Crystal record: CdAl4P4Te (R3m)

This crystal was modelled from CdAl4P4Se (R3m; itself a constructed crystal) by replacing Se by Te.

We optimised the atoms and lattice with plane-wave HSE06 in our DFT code, keeping the symmetry. For comparison we relaxed it with r2SCAN (our DFT code) and the machine-learned potential MACE-MPA-0.

Computing times, on virtual CPUs of a shared AMD EPYC server
Method | k-points | One run
HSE06 (our DFT code) | 7×7×7 | 83 s on 8 CPUs
HSE06 (VASP) | 4×4×4 | not given
r2SCAN (our DFT code) | 7×7×7 | 2 min on 1 CPU
r2SCAN+D4 (our DFT code) | 7×7×7 | 72 s on 2 CPUs
HSE12 (our DFT code) | 4×4×4 | 87 s on 2 CPUs
MACE-MPA-0 | n/a | under 1 s on 1 CPU
One run is the wall time to compute the 10-atom cell from scratch, at fixed geometry with those k-points, plus any analysis of its bands, orbitals and charges, which differs between methods. Semilocal runs correct the energies, forces and stresses of HSE06 (VASP) for a coarse k-mesh, and a single run's time leaves them out.

Spin-orbit coupling is left out of the properties listed below, though the crystal holds Te. The formation energy's elemental references include orthorhombic P.

The crystal is trigonal (R3m). Its primitive cell in fractional coordinates:
a, b, c = 3.96, 3.96, 16.899 Å; α, β, γ = 96.73°, 96.73°, 60°
Al 0.8079 0.8079 0.4236
Al 0.599 0.599 0.7969
Al 0.4125 0.4125 0.2375
Al 0.2034 0.2034 0.6102
P 0.9468 0.9468 0.8404
P 0.7604 0.7604 0.2811
P 0.5515 0.5515 0.6544
P 0.156 0.156 0.4679
Te 0.3607 0.3607 0.082
Cd 0.9964 0.9964 0.9891

Property | HSE06 | r2SCAN | MACE-MPA-0
Band gap (eV) | 0.85 | 0.53 | n/a
Formation energy (eV/atom) | −0.605 | −0.611 | −0.502
Volume per atom (Å³) | 22.74 | 22.78 | 23.02
Bulk modulus (GPa) | n/a | n/a | 79
Harmonic-mean electron mass (m_e) | n/a | 0.347 | n/a

In HSE06 the gap is indirect; the valence edge is mainly Te p; the conduction edge is mainly Al p and P s. Local-orbital LDA in the program CP2K disagrees on the band gap, giving 0.07 eV. LDA in the program Quantum ESPRESSO disagrees on the band gap, giving 0.11 eV.

At 0 K, PBEsol in our DFT code finds no imaginary vibration at the zone centre.